Relaxed structures from a DFT study of these cases:
- tetrakis(tert-butoxo)hafnium adsorbed on a full inhibitor layer of (dimethylamino)trimethylsilane (bound by SiMe3(NMe2) + H* → SiC3H9* + C2H7N; 2.5 per nm²) on amorphous HfO2 with 6.7 OH per nm²
- the reaction O-H* + Hf(OtBu)4 → O-Hf(OtBu)3* + tBuOH (Hf(OtBu)4 = tetrakis(tert-butoxo)hafnium) at a full inhibitor layer of (dimethylamino)trimethylsilane (bound by SiMe3(NMe2) + H* → SiC3H9* + C2H7N; 2.5 per nm²) on amorphous HfO2 with 6.7 OH per nm²
- the reaction O-[C3H9Si]* + Hf(OtBu)4 → O-Hf(OtBu)3* + [C3H9Si]OtBu (Hf(OtBu)4 = tetrakis(tert-butoxo)hafnium) at a full inhibitor layer of (dimethylamino)trimethylsilane (bound by SiMe3(NMe2) + H* → SiC3H9* + C2H7N; 2.5 per nm²) on amorphous HfO2 with 6.7 OH per nm²
- tetrakis(tert-butoxo)hafnium adsorbed on a full inhibitor layer of (dimethylamino)trimethylsilane (bound by SiMe3(NMe2) + H* → SiC3H9* + C2H7N; 2.5 per nm²), less one molecule per cell, on amorphous HfO2 with 6.7 OH per nm²
- the reaction O-H* + Hf(OtBu)4 → O-Hf(OtBu)3* + tBuOH (Hf(OtBu)4 = tetrakis(tert-butoxo)hafnium) at a full inhibitor layer of (dimethylamino)trimethylsilane (bound by SiMe3(NMe2) + H* → SiC3H9* + C2H7N; 2.5 per nm²), less one molecule per cell, on amorphous HfO2 with 6.7 OH per nm²
- the reaction O-[C3H9Si]* + Hf(OtBu)4 → O-Hf(OtBu)3* + [C3H9Si]OtBu (Hf(OtBu)4 = tetrakis(tert-butoxo)hafnium) at a full inhibitor layer of (dimethylamino)trimethylsilane (bound by SiMe3(NMe2) + H* → SiC3H9* + C2H7N; 2.5 per nm²), less one molecule per cell, on amorphous HfO2 with 6.7 OH per nm²

They can include metastable forms and reference structures, such as a clean host or a free molecule. Learned potentials proposed many of the starting structures, and made any amorphous part.

A slab (C21H64Hf29O66Si3), relaxed in r2SCAN+rVV10 with the first 49 atoms held:
183
Lattice="11.0452 0 0 -0.3012 10.8186 0 0 0 35" pbc="T T F"
H 3.936 6.808 6
O 4.147 7.473 6.655
H 0.503 1.544 7.021
H 2.618 3.776 7.005
O 1.034 0.885 7.479
O 1.971 3.436 7.627
H 6.892 8.544 7.691
O 1.544 9.102 7.869
O 9.528 8.735 8.066
Hf 3.057 7.979 8.209
H 4.377 10.627 8.22
O 2.018 6.307 8.3
O 4.565 9.685 8.311
O 6.901 8.257 8.61
Hf -0.088 9.996 8.559
O 10.165 4.413 8.75
Hf 2.333 1.742 8.914
O 4.261 1.958 8.916
Hf 1.026 4.792 8.981
H 6.879 6.044 8.958
O 9.872 0.572 9.287
O 6.962 5.309 9.578
O 7.571 2.533 9.751
Hf 8.725 8.243 9.782
O 1.72 0.124 9.932
Hf 5.617 9.168 10.042
O 1.548 3.061 10.13
Hf 8.717 4.309 10.109
O 3.958 7.954 10.117
Hf 5.618 2.347 10.356
O 9.403 6.454 10.389
O 10.53 9.066 10.431
O 5.564 0.263 10.567
Hf 8.797 1.012 10.78
O 7.66 9.826 10.836
O 0.983 5.385 10.872
O 5.046 4.194 10.951
O 6.887 7.56 10.973
O 9.74 2.813 11.216
Hf 6.206 5.764 11.69
O 1.466 8.172 11.661
Hf 0.733 10.249 11.7
Hf -0.152 6.857 11.828
Hf 0.517 3.438 11.92
O 7.726 4.499 11.956
O 4.279 2.079 12.061
O 6.846 1.814 12.203
Hf 3.387 7.977 12.179
O 5.192 9.052 12.168
O 9.968 0.183 12.253
O 0.994 1.506 12.357
O 4.142 6.118 12.376
Hf 5.187 0.309 12.638
O 10.299 5.043 12.605
O 2.779 10.189 12.56
Hf 4.028 3.932 12.775
O 9.378 8.105 12.768
Hf 7.358 8.697 12.765
O 2.071 4.085 13.243
O 6.711 6.895 13.456
O 6.665 10.466 13.538
Hf 7.461 3.168 13.6
O 5.786 4.329 13.551
O 0.423 9.901 13.735
O 0.362 6.931 13.915
Hf 10.725 1.046 13.985
O -0.085 3.134 14.23
O 8.806 1.712 14.303
O 2.991 8.131 14.254
O 4.418 0.196 14.515
Hf 10.299 5.169 14.579
Hf 10.074 8.588 14.724
Hf 2.251 10.128 14.731
O 3.839 3.008 14.839
O 8.336 4.67 14.799
O 7.929 8.76 14.828
O 1.549 1.197 15.036
O 6.462 1.953 14.983
H 5.593 4.817 15.134
Hf 7.847 0.151 15.211
Hf 1.845 3.221 15.155
Hf 7.393 6.562 15.353
O 9.577 10.526 15.389
Hf 1.887 6.985 15.484
O 9.475 6.811 15.606
O 0.963 5.072 15.683
O 0.968 8.679 15.934
Hf 4.808 1.567 15.96
O 5.799 5.302 15.965
O 3.387 0.03 16.655
O 3.25 6.333 16.714
O 6.473 0.224 16.812
H 10.604 2.298 16.879
O 6.892 7.529 16.97
O 2.573 3.414 17.148
H 7.623 3.645 17.07
H 0.545 0.898 17.312
H 2.834 0.02 17.44
O 5.105 2.879 17.587
Hf 4.321 4.928 17.624
C 0.186 1.863 17.668
H 9.184 4.142 17.667
H 6.469 7.015 17.679
H 4.738 8.568 17.666
H 8.377 9.074 17.835
H 5.999 2.853 17.951
C 8.206 3.772 17.986
H 0.201 5.078 18.199
H 8.732 10.772 18.248
Si 6.307 10.362 18.349
H 8.384 2.788 18.428
Si 1.507 3.005 18.374
H 9.028 6.786 18.418
H 10.549 1.678 18.504
C 8.111 9.903 18.492
O 5.989 5.508 18.614
C 5.006 9.053 18.604
C 0.545 4.458 19.031
H 4.103 9.504 19.027
Si 7.438 5.021 19.191
H 2.818 1.098 19.276
H 5.338 8.277 19.301
O 3.486 5.04 19.399
C 8.613 6.453 19.372
H 8.374 9.61 19.512
H 7.026 1.669 19.623
H 10.703 4.091 19.554
C 6.313 0.845 19.665
H 5.303 1.261 19.66
C 2.374 2.01 19.687
H 1.116 5.093 19.702
H 8.109 7.303 19.832
H 9.442 6.166 20.022
H 3.167 2.569 20.183
H 1.654 1.699 20.45
H 0.258 7.401 20.525
H 6.457 0.361 20.638
H 6.424 3.505 20.908
C 7.234 4.236 20.875
H 8.153 3.73 21.189
H 6.955 8.672 21.205
Hf 3.711 5.505 21.279
H 4.597 9.504 21.371
C 0.375 7.803 21.533
H 1.104 8.615 21.496
H 7.006 5.005 21.619
H 10.723 5.127 21.607
O 5.037 6.894 21.604
H 10.458 8.21 21.854
O 2.066 6.187 21.977
H 3.635 1.283 22.232
C 6.888 8.272 22.218
O 4.105 3.892 22.269
H 7.538 7.397 22.283
C 4.534 9.105 22.384
C 0.855 6.713 22.487
C 5.445 7.889 22.531
C 10.885 5.577 22.585
H 3.498 8.821 22.574
H 5.954 2.062 22.787
H 2.229 2.128 22.9
H 7.25 9.032 22.915
H 9.927 5.941 22.962
C 3.256 1.817 23.104
H 4.814 9.893 23.087
H 0.209 4.804 23.264
C 4.125 3.036 23.399
C 5.566 2.603 23.652
H 6.201 3.475 23.821
H 1.846 8.104 23.82
C 1.121 7.291 23.875
C 5.343 7.317 23.943
H 3.25 1.132 23.955
H 5.962 6.421 24.029
H 4.307 7.047 24.163
H 0.2 7.682 24.311
H 2.556 4.139 24.385
H 5.625 1.951 24.526
H 1.516 6.517 24.536
C 3.571 3.797 24.601
H 5.674 8.043 24.69
H 4.191 4.668 24.819
H 3.542 3.161 25.489

A slab (C9H38Hf28O63Si3), relaxed in r2SCAN+rVV10 with the first 49 atoms held:
141
Lattice="11.0452 0 0 -0.3012 10.8186 0 0 0 30" pbc="T T F"
H 3.936 6.808 6
O 4.147 7.473 6.655
H 0.503 1.544 7.021
H 2.618 3.776 7.005
O 1.034 0.885 7.479
O 1.971 3.436 7.627
H 6.892 8.544 7.691
O 1.544 9.102 7.87
O 9.528 8.735 8.066
Hf 3.057 7.979 8.209
H 4.377 10.627 8.22
O 2.018 6.307 8.3
O 4.565 9.685 8.312
O 6.901 8.257 8.61
Hf -0.088 9.996 8.559
O 10.165 4.413 8.75
Hf 2.333 1.742 8.914
O 4.261 1.958 8.916
Hf 1.026 4.792 8.981
H 6.879 6.044 8.958
O 9.872 0.572 9.287
O 6.962 5.309 9.578
O 7.571 2.533 9.751
Hf 8.725 8.243 9.782
O 1.72 0.124 9.932
Hf 5.617 9.168 10.042
O 1.548 3.061 10.13
Hf 8.717 4.309 10.109
O 3.958 7.954 10.117
Hf 5.618 2.347 10.356
O 9.403 6.454 10.389
O 10.53 9.066 10.431
O 5.564 0.263 10.567
Hf 8.797 1.012 10.78
O 7.66 9.826 10.836
O 0.983 5.385 10.872
O 5.046 4.194 10.951
O 6.887 7.56 10.973
O 9.74 2.813 11.216
Hf 6.206 5.764 11.69
O 1.466 8.172 11.661
Hf 0.733 10.249 11.7
Hf -0.152 6.857 11.828
Hf 0.517 3.438 11.92
O 7.726 4.499 11.956
O 4.279 2.079 12.061
O 6.846 1.814 12.203
Hf 3.387 7.977 12.179
O 5.192 9.052 12.168
O 9.969 0.182 12.262
O 0.998 1.496 12.351
O 4.184 6.127 12.351
Hf 5.169 0.302 12.64
O 10.289 5.047 12.603
O 2.787 10.195 12.567
Hf 7.385 8.704 12.745
Hf 4.04 3.955 12.816
O 9.403 8.107 12.794
O 2.069 4.016 13.153
O 6.755 6.888 13.472
O 6.711 10.472 13.472
Hf 7.49 3.149 13.58
O 5.809 4.308 13.604
O 0.442 9.914 13.733
O 0.37 6.89 13.932
Hf 10.793 1.074 13.997
O -0.055 3.167 14.216
O 2.993 8.104 14.239
O 8.863 1.751 14.293
O 4.51 0 14.557
Hf 10.227 5.164 14.59
O 3.855 2.778 14.811
O 8.294 4.681 14.83
Hf 10.136 8.607 14.753
O 7.927 8.781 14.849
Hf 2.25 10.077 14.759
O 6.496 1.878 14.959
H 5.794 4.796 15.001
Hf 7.902 0.163 15.141
O 1.559 1.241 15.079
Hf 1.872 3.36 15.113
O 3.216 5.227 15.15
Hf 7.398 6.67 15.365
Hf 1.908 6.822 15.385
O 9.616 10.538 15.397
O 9.437 6.849 15.626
O 0.754 5.052 15.827
Hf 4.825 1.464 15.913
O 5.898 5.247 15.914
O 0.985 8.644 15.87
O 3.087 10.81 16.687
O 6.704 0.136 16.843
H 6.349 8.53 16.834
O 6.475 7.578 16.88
Hf 4.191 4.887 16.951
O 2.571 3.471 17.169
O 2.951 6.642 17.201
H 10.464 2.936 17.293
H 2.751 0.134 17.393
H 0.277 1.384 17.358
O 5.136 2.941 17.414
H 6.057 3.069 17.669
C 0.056 2.299 17.916
H 3.038 7.166 18
H 7.593 4.465 18.093
H 9.144 10.114 18.099
H 8.111 8.678 18.204
H 8.255 2.178 18.436
Si 1.596 3.184 18.493
H 8.013 6.119 18.514
Si 6.8 10.796 18.458
H 0.631 5.453 18.626
C 8.283 9.675 18.615
O 4.785 5.466 18.746
H 10.512 2.017 18.793
C 7.659 5.17 18.926
H 4.884 9.284 18.905
C 7.612 1.64 19.138
H 4.79 0.16 19.222
H 2.646 1.074 19.338
C 1.152 4.791 19.32
C 5.264 10.215 19.331
H 6.762 2.275 19.383
H 8.428 4.796 19.608
C 2.531 2.102 19.69
H 2.044 5.305 19.688
H 8.558 9.565 19.668
Si 6.025 5.477 19.809
H 3.529 2.507 19.866
H 6.475 7.892 19.963
H 8.185 1.514 20.061
H 0.497 4.606 20.176
H 5.433 10.061 20.398
H 2.014 2.055 20.652
H 5.501 3.192 20.729
C 6.179 7.12 20.673
C 5.684 4.19 21.13
H 5.241 7.427 21.142
H 6.943 7.071 21.454
H 4.794 4.479 21.696
H 6.515 4.116 21.836

A slab (C25H74Hf29O67Si3), relaxed in r2SCAN+rVV10 with the first 49 atoms held:
198
Lattice="11.0452 0 0 -0.3012 10.8186 0 0 0 35" pbc="T T F"
H 3.936 6.808 6
O 4.147 7.473 6.655
H 0.503 1.544 7.021
H 2.618 3.776 7.005
O 1.034 0.885 7.479
O 1.971 3.436 7.627
H 6.892 8.544 7.691
O 1.544 9.102 7.869
O 9.528 8.735 8.066
Hf 3.057 7.979 8.209
H 4.377 10.627 8.22
O 2.018 6.307 8.3
O 4.565 9.685 8.311
O 6.901 8.257 8.61
Hf -0.088 9.996 8.559
O 10.165 4.413 8.75
Hf 2.333 1.742 8.914
O 4.261 1.958 8.916
Hf 1.026 4.792 8.981
H 6.879 6.044 8.958
O 9.872 0.572 9.287
O 6.962 5.309 9.578
O 7.571 2.533 9.751
Hf 8.725 8.243 9.782
O 1.72 0.124 9.932
Hf 5.617 9.168 10.042
O 1.548 3.061 10.13
Hf 8.717 4.309 10.109
O 3.958 7.954 10.117
Hf 5.618 2.347 10.356
O 9.403 6.454 10.389
O 10.53 9.066 10.431
O 5.564 0.263 10.567
Hf 8.797 1.012 10.78
O 7.66 9.826 10.836
O 0.983 5.385 10.872
O 5.046 4.194 10.951
O 6.887 7.56 10.973
O 9.74 2.813 11.216
Hf 6.206 5.764 11.69
O 1.466 8.172 11.661
Hf 0.733 10.249 11.7
Hf -0.152 6.857 11.828
Hf 0.517 3.438 11.92
O 7.726 4.499 11.956
O 4.279 2.079 12.061
O 6.846 1.814 12.203
Hf 3.387 7.977 12.179
O 5.192 9.052 12.168
O 9.972 0.182 12.261
O 1.002 1.498 12.343
O 4.188 6.131 12.354
Hf 5.162 0.302 12.637
O 10.284 5.048 12.607
O 2.789 10.19 12.573
Hf 7.384 8.702 12.741
Hf 4.049 3.952 12.819
O 9.406 8.103 12.788
O 2.072 4.06 13.145
O 6.712 10.475 13.449
O 6.752 6.889 13.477
Hf 7.466 3.166 13.584
O 5.799 4.331 13.639
O 0.446 9.906 13.728
O 0.366 6.886 13.949
Hf 10.798 1.073 13.99
O -0.047 3.165 14.206
O 2.993 8.082 14.248
O 8.864 1.768 14.29
Hf 10.214 5.166 14.594
O 4.219 10.804 14.56
O 3.837 2.749 14.723
Hf 10.137 8.602 14.744
O 7.933 8.785 14.83
Hf 2.252 10.069 14.759
O 8.274 4.687 14.858
O 1.577 1.228 15.046
O 6.485 1.884 14.956
Hf 7.903 0.172 15.106
Hf 1.879 3.366 15.087
H 5.719 4.825 15.202
O 3.211 5.187 15.249
Hf 7.38 6.68 15.374
Hf 1.918 6.804 15.412
O 9.616 10.539 15.381
O 9.422 6.852 15.632
O 0.738 5.032 15.827
Hf 4.788 1.49 15.88
O 0.984 8.646 15.873
O 5.843 5.31 16.073
O 3.403 0.01 16.692
O 6.742 0.138 16.825
H 6.432 8.621 16.839
O 6.532 7.664 16.884
H 10.691 1.926 17.131
Hf 4.091 4.894 17.138
O 2.573 3.351 17.153
O 2.854 6.636 17.281
H 2.782 0.154 17.411
H 0.787 0.621 17.363
O 5.171 2.971 17.371
H 6.114 3.178 17.38
H 8.46 2.483 17.596
C 0.385 1.52 17.829
H 9.303 10.271 17.957
H 0.481 7.65 18.148
H 0.156 4.732 18.158
H 2.671 6.923 18.207
Si 7.344 0.355 18.35
H 7.175 5.165 18.261
H 8.196 8.952 18.323
Si 1.609 2.806 18.404
H 8.461 6.365 18.392
C 8.046 2.089 18.532
H 2.254 9.308 18.631
C 8.459 9.978 18.59
H 10.877 1.217 18.724
H 7.292 2.794 18.884
C 7.935 5.569 18.933
H 5.548 7.506 18.931
C 0.595 4.228 19.023
O 4.317 5.248 19.072
H 8.669 4.794 19.153
C 0.183 7.659 19.199
H 3.257 1.178 19.259
H 8.857 2.105 19.265
H 10.434 8.399 19.302
H 5.001 10.125 19.266
C 5.932 0.155 19.54
H 5.319 1.056 19.513
H 10.827 6.682 19.464
H 1.184 4.961 19.575
H 8.809 9.995 19.628
C 2.727 2.039 19.669
H 10.83 3.883 19.669
H 6.674 8.586 19.692
C 1.914 9.38 19.668
H 1.147 10.156 19.731
O 2.398 7.062 19.936
C 6.035 7.725 19.883
H 3.466 2.768 19.999
C 1.357 8.031 20.1
H 2.758 9.67 20.294
Si 7.167 6.357 20.429
H 2.168 1.69 20.539
H 6.014 2.869 20.537
H 6.275 0.017 20.568
H 5.321 8.072 20.634
Hf 3.823 6.042 20.86
H 8.349 3.753 21.089
H 8.821 8.022 21.162
O 6.138 5.359 21.33
H 9.443 6.404 21.411
C 8.549 7.02 21.504
C 5.746 3.009 21.584
H 0.69 3.108 21.587
H 4.673 3.173 21.645
C 0.913 8.045 21.557
H 0.161 8.819 21.732
O 2.89 4.645 21.826
H 0.475 7.08 21.82
H 4.382 9.943 21.758
H 0.251 4.784 21.939
H 5.988 2.096 22.133
C 7.999 3.912 22.11
C 6.502 4.192 22.154
H 1.767 8.217 22.209
O 4.096 7.35 22.333
C 0.676 3.872 22.364
H 6.471 8.686 22.458
H 2.79 2.105 22.588
H 8.583 4.706 22.572
H 8.288 7.091 22.56
H 8.191 2.993 22.668
H 2.909 9.799 22.726
C 3.997 9.737 22.757
C 2.085 4.137 22.886
H 0.031 3.533 23.178
C 4.471 8.365 23.245
C 2.692 2.829 23.397
C 5.991 8.398 23.394
H 4.359 10.521 23.428
C 6.075 4.512 23.578
H 5.038 4.848 23.596
H 1.607 6.097 23.658
H 6.356 7.412 23.683
H 3.679 2.999 23.828
C 2.027 5.156 24.017
H 6.702 5.3 24
H 2.052 2.399 24.171
H 6.17 3.625 24.208
H 6.287 9.117 24.162
H 3.026 5.358 24.401
H 2.758 7.997 24.519
C 3.843 8.07 24.606
H 1.408 4.784 24.837
H 4.222 7.127 25.005
H 4.082 8.864 25.318

A slab (C18H56Hf29O66Si2), relaxed in r2SCAN+rVV10 with the first 49 atoms held:
171
Lattice="11.0452 0 0 -0.3012 10.8186 0 0 0 35" pbc="T T F"
H 3.936 6.808 6
O 4.147 7.473 6.655
H 0.503 1.544 7.021
H 2.618 3.776 7.005
O 1.034 0.885 7.479
O 1.971 3.436 7.627
H 6.892 8.544 7.691
O 1.544 9.102 7.869
O 9.528 8.735 8.066
Hf 3.057 7.979 8.209
H 4.377 10.627 8.22
O 2.018 6.307 8.3
O 4.565 9.685 8.311
O 6.901 8.257 8.61
Hf -0.088 9.996 8.559
O 10.165 4.413 8.75
Hf 2.333 1.742 8.914
O 4.261 1.958 8.916
Hf 1.026 4.792 8.981
H 6.879 6.044 8.958
O 9.872 0.572 9.287
O 6.962 5.309 9.578
O 7.571 2.533 9.751
Hf 8.725 8.243 9.782
O 1.72 0.124 9.932
Hf 5.617 9.168 10.042
O 1.548 3.061 10.13
Hf 8.717 4.309 10.109
O 3.958 7.954 10.117
Hf 5.618 2.347 10.356
O 9.403 6.454 10.389
O 10.53 9.066 10.431
O 5.564 0.263 10.567
Hf 8.797 1.012 10.78
O 7.66 9.826 10.836
O 0.983 5.385 10.872
O 5.046 4.194 10.951
O 6.887 7.56 10.973
O 9.74 2.813 11.216
Hf 6.206 5.764 11.69
O 1.466 8.172 11.661
Hf 0.733 10.249 11.7
Hf -0.152 6.857 11.828
Hf 0.517 3.438 11.92
O 7.726 4.499 11.956
O 4.279 2.079 12.061
O 6.846 1.814 12.203
Hf 3.387 7.977 12.179
O 5.192 9.052 12.168
O 9.969 0.182 12.26
O 0.999 1.495 12.347
O 4.183 6.126 12.349
Hf 5.174 0.304 12.643
O 10.285 5.047 12.598
O 2.788 10.195 12.571
Hf 7.384 8.7 12.747
Hf 4.044 3.955 12.816
O 9.401 8.106 12.795
O 2.072 4.022 13.145
O 6.751 6.887 13.475
O 6.719 10.471 13.466
Hf 7.484 3.152 13.581
O 5.806 4.312 13.617
O 0.443 9.91 13.729
O 0.369 6.887 13.932
Hf 10.79 1.072 13.991
O -0.058 3.167 14.203
O 2.987 8.097 14.242
O 8.863 1.757 14.302
Hf 10.222 5.166 14.585
O 4.217 10.797 14.563
O 3.851 2.774 14.805
O 8.287 4.685 14.838
Hf 10.136 8.606 14.751
Hf 2.251 10.073 14.756
O 6.488 1.865 14.932
O 7.919 8.776 14.856
H 5.776 4.809 15.048
Hf 7.901 0.166 15.138
O 1.555 1.238 15.069
Hf 1.863 3.358 15.101
O 3.2 5.218 15.164
Hf 7.402 6.664 15.371
Hf 1.904 6.818 15.397
O 9.614 10.535 15.381
O 9.44 6.847 15.626
O 0.74 5.044 15.826
Hf 4.826 1.465 15.904
O 5.875 5.274 15.95
O 0.976 8.645 15.87
O 3.369 0.023 16.689
O 6.721 0.171 16.857
H 6.447 8.506 16.902
Hf 4.156 4.867 16.974
O 6.575 7.555 16.95
H 10.565 2.516 17.203
O 2.531 3.451 17.152
O 2.938 6.65 17.221
H 2.69 0.238 17.335
H 0.462 1.046 17.443
O 5.106 2.927 17.396
C 0.168 1.987 17.913
H 5.945 3.043 17.851
H 9.292 10.483 17.942
H 8.47 8.92 18.028
H 2.89 7.128 18.062
Si 6.87 10.774 18.45
Si 1.597 3.054 18.475
H 0.224 5.089 18.52
C 8.528 9.915 18.478
H 7.898 2.339 18.689
H 0.923 8.431 18.738
H 10.596 1.752 18.787
H 2.253 9.588 18.817
O 4.564 5.243 18.871
H 5.512 8.757 18.892
H 4.561 10.23 19.058
H 3.207 1.295 19.199
C 0.88 4.59 19.239
C 7.347 1.618 19.304
H 7.589 7.12 19.257
C 5.535 9.781 19.273
C 1.436 9.143 19.388
H 1.645 5.308 19.54
H 8.876 9.789 19.508
H 6.38 2.048 19.581
H 7.639 5.399 19.64
C 2.678 2.124 19.676
H 0.725 9.926 19.663
C 7.958 6.389 19.979
H 9.051 6.417 19.984
H 3.427 2.799 20.097
H 0.296 4.343 20.131
H 7.915 1.495 20.231
O 3 7.533 20.181
H 5.655 9.734 20.357
H 2.091 1.712 20.501
Hf 4.297 6.12 20.56
C 2.003 8.451 20.623
H 0.435 6.958 20.689
H 3.42 10.032 21.056
H 7.585 8.811 21.2
O 5.978 6.714 21.286
C 7.396 6.671 21.369
C 0.907 7.682 21.355
C 2.648 9.46 21.569
H 0.142 8.372 21.719
O 3.527 4.848 21.786
C 7.872 8.02 21.892
H 7.413 4.597 21.972
H 8.957 8.03 22.004
H 1.901 10.156 21.959
H 1.325 7.146 22.21
C 7.784 5.558 22.338
H 4.028 2.324 22.397
H 1.631 3.124 22.385
H 8.87 5.492 22.435
H 3.106 8.941 22.416
H 7.417 8.227 22.863
H 5.298 3.364 23.066
C 3.335 4.262 23.062
H 1.223 4.711 23.054
C 4.258 3.051 23.178
C 1.873 3.841 23.17
H 7.356 5.744 23.325
H 4.712 5.631 24.005
H 3.022 6.167 24.032
H 4.145 2.565 24.149
H 1.669 3.381 24.139
C 3.679 5.299 24.127
H 3.561 4.889 25.132

A molecule (C7H18OSi), relaxed in r2SCAN+rVV10:
27
C7H18OSi
Si 0.061 1.193 -0.64
C 1.258 0.839 -2.033
H 2.121 0.254 -1.709
H 0.765 0.29 -2.839
H 1.635 1.775 -2.453
C 0.99 2 0.77
H 0.324 2.248 1.599
H 1.449 2.93 0.425
H 1.793 1.371 1.16
C -1.275 2.338 -1.248
H -1.989 2.559 -0.452
H -1.828 1.887 -2.074
H -0.859 3.285 -1.599
C -1.409 -2.389 0.225
C -0.391 -1.316 0.587
C 1.016 -1.784 0.231
C -0.486 -0.975 2.072
O -0.754 -0.161 -0.177
H -1.224 -3.306 0.787
H -2.417 -2.038 0.45
H -1.355 -2.614 -0.841
H 1.088 -1.999 -0.837
H 1.266 -2.692 0.783
H 1.759 -1.024 0.484
H 0.252 -0.22 2.346
H -0.311 -1.863 2.683
H -1.479 -0.587 2.3

A slab (C22H66Hf29O67Si2), relaxed in r2SCAN+rVV10 with the first 49 atoms held:
186
Lattice="11.0452 0 0 -0.3012 10.8186 0 0 0 32.5" pbc="T T F"
H 3.936 6.808 6
O 4.147 7.473 6.655
H 0.503 1.544 7.021
H 2.618 3.776 7.005
O 1.034 0.885 7.479
O 1.971 3.436 7.627
H 6.892 8.544 7.691
O 1.544 9.102 7.87
O 9.528 8.735 8.066
Hf 3.057 7.979 8.209
H 4.377 10.627 8.22
O 2.018 6.307 8.3
O 4.565 9.685 8.312
O 6.901 8.257 8.61
Hf -0.088 9.996 8.559
O 10.165 4.413 8.75
Hf 2.333 1.742 8.914
O 4.261 1.958 8.916
Hf 1.026 4.792 8.981
H 6.879 6.044 8.958
O 9.872 0.572 9.287
O 6.962 5.309 9.578
O 7.571 2.533 9.751
Hf 8.725 8.243 9.782
O 1.72 0.124 9.932
Hf 5.617 9.168 10.042
O 1.548 3.061 10.13
Hf 8.717 4.309 10.109
O 3.958 7.954 10.117
Hf 5.618 2.347 10.356
O 9.403 6.454 10.389
O 10.53 9.066 10.431
O 5.564 0.263 10.567
Hf 8.797 1.012 10.78
O 7.66 9.826 10.836
O 0.983 5.385 10.872
O 5.046 4.194 10.951
O 6.887 7.56 10.973
O 9.74 2.813 11.216
Hf 6.206 5.764 11.69
O 1.466 8.172 11.661
Hf 0.733 10.249 11.7
Hf -0.152 6.857 11.828
Hf 0.517 3.438 11.92
O 7.726 4.499 11.956
O 4.279 2.079 12.061
O 6.846 1.814 12.203
Hf 3.387 7.977 12.179
O 5.192 9.052 12.168
O 9.969 0.176 12.258
O 0.998 1.492 12.347
O 4.182 6.12 12.352
O 2.787 10.185 12.55
Hf 5.162 0.299 12.629
O 10.287 5.042 12.595
Hf 7.384 8.7 12.743
Hf 4.047 3.957 12.824
O 9.405 8.103 12.79
O 2.08 3.989 13.155
O 6.75 6.893 13.476
O 6.707 10.468 13.475
Hf 7.485 3.15 13.594
O 5.806 4.308 13.629
O 0.447 9.909 13.73
O 0.376 6.883 13.916
Hf 10.789 1.072 13.988
O -0.055 3.162 14.21
O 3.004 8.109 14.237
O 8.863 1.75 14.27
O 4.467 0.063 14.526
Hf 10.227 5.159 14.579
Hf 10.146 8.61 14.747
O 8.284 4.71 14.828
O 7.942 8.773 14.841
Hf 2.251 10.083 14.755
O 3.878 2.792 14.914
O 6.548 1.89 15.044
H 5.782 4.888 15.006
Hf 7.902 0.153 15.134
O 1.563 1.228 15.076
Hf 1.876 3.338 15.118
O 3.221 5.218 15.133
Hf 7.431 6.706 15.376
Hf 1.91 6.813 15.361
O 9.622 10.536 15.383
O 9.466 6.848 15.627
O 0.756 5.051 15.804
O 5.871 5.344 15.921
O 0.985 8.626 15.863
Hf 4.869 1.407 15.969
O 3.112 10.74 16.694
O 6.216 10.793 16.685
Hf 4.165 4.826 16.922
O 6.675 7.694 16.964
H 6.093 9.882 17.006
H 0.209 1.449 17.226
O 2.486 3.507 17.185
O 2.943 6.613 17.182
H 10.335 2.962 17.296
O 5.075 2.91 17.471
H 2.519 10.775 17.451
H 6.109 7.182 17.551
C -0.041 2.303 17.86
H 9.713 8.409 17.906
H 9.478 10.167 17.924
H 5.877 3.011 17.993
H 2.978 7.153 17.975
H 1.164 8.947 18.342
H 0.427 5.46 18.375
Si 1.461 3.238 18.473
C 9.491 9.269 18.545
H 0.786 10.666 18.504
H 10.443 1.915 18.718
O 4.83 5.473 18.691
H 8.499 9.122 18.976
C 0.858 9.722 19.049
H 4.334 8.531 19.081
C 0.879 4.864 19.172
H 7.36 0.438 19.288
H 2.904 1.397 19.329
H 5.61 0.599 19.509
H 1.691 5.445 19.616
H 7.201 7.325 19.559
C 10.537 9.406 19.645
H 7.702 2.868 19.746
C 2.426 2.285 19.75
H 1.603 9.828 19.84
H 0.124 4.696 19.945
H -0.133 7.287 19.892
H 2.965 7.774 19.927
C 6.556 0.414 20.026
C 4.048 7.937 19.956
H 3.221 2.923 20.149
H 5.971 3.166 20.059
Si 4.995 6.318 20.08
H 7.405 5.792 20.403
C 6.801 6.702 20.363
C 6.917 2.85 20.508
C 10.593 8.141 20.491
H 6.218 10.233 20.464
O 10.17 10.496 20.478
H 1.786 1.969 20.578
H 4.235 8.56 20.836
H 9.604 7.921 20.899
C 6.799 1.455 21.113
H 7.18 3.57 21.285
H 6.944 7.239 21.306
H 0.246 8.268 21.323
H 3.219 5.196 21.415
C 4.29 5.377 21.536
H 4.716 1.624 21.699
H 4.775 4.411 21.688
O 8.023 1.159 21.759
Hf 9.799 0.502 22.076
H 0.743 4.454 22.128
C 5.686 1.414 22.156
O -0.044 1.955 22.545
H 4.419 5.957 22.454
H 5.644 0.424 22.615
H 2.473 2.77 22.738
H 5.872 2.15 22.941
H 10.194 4.435 22.9
C 0.216 4.27 23.065
H 9.09 7.406 23.147
H 7.047 8.868 23.241
C 0.464 2.839 23.532
O 9.405 10.027 23.491
C 1.961 2.58 23.683
H 0.569 4.991 23.807
H 2.136 1.541 23.969
C 9.381 7.735 24.146
H 10.471 7.744 24.199
C 7.316 9.161 24.259
H 2.395 3.23 24.446
C 8.833 9.131 24.426
H 6.939 10.171 24.434
H 9.71 2.728 24.726
C 10.785 2.568 24.849
H 9.001 7.014 24.873
H 6.829 8.478 24.958
H 10.949 1.534 25.159
H 0.097 3.229 25.642
C 9.228 9.593 25.825
H 10.315 9.606 25.922
H 8.852 10.601 26.009
H 8.819 8.925 26.586
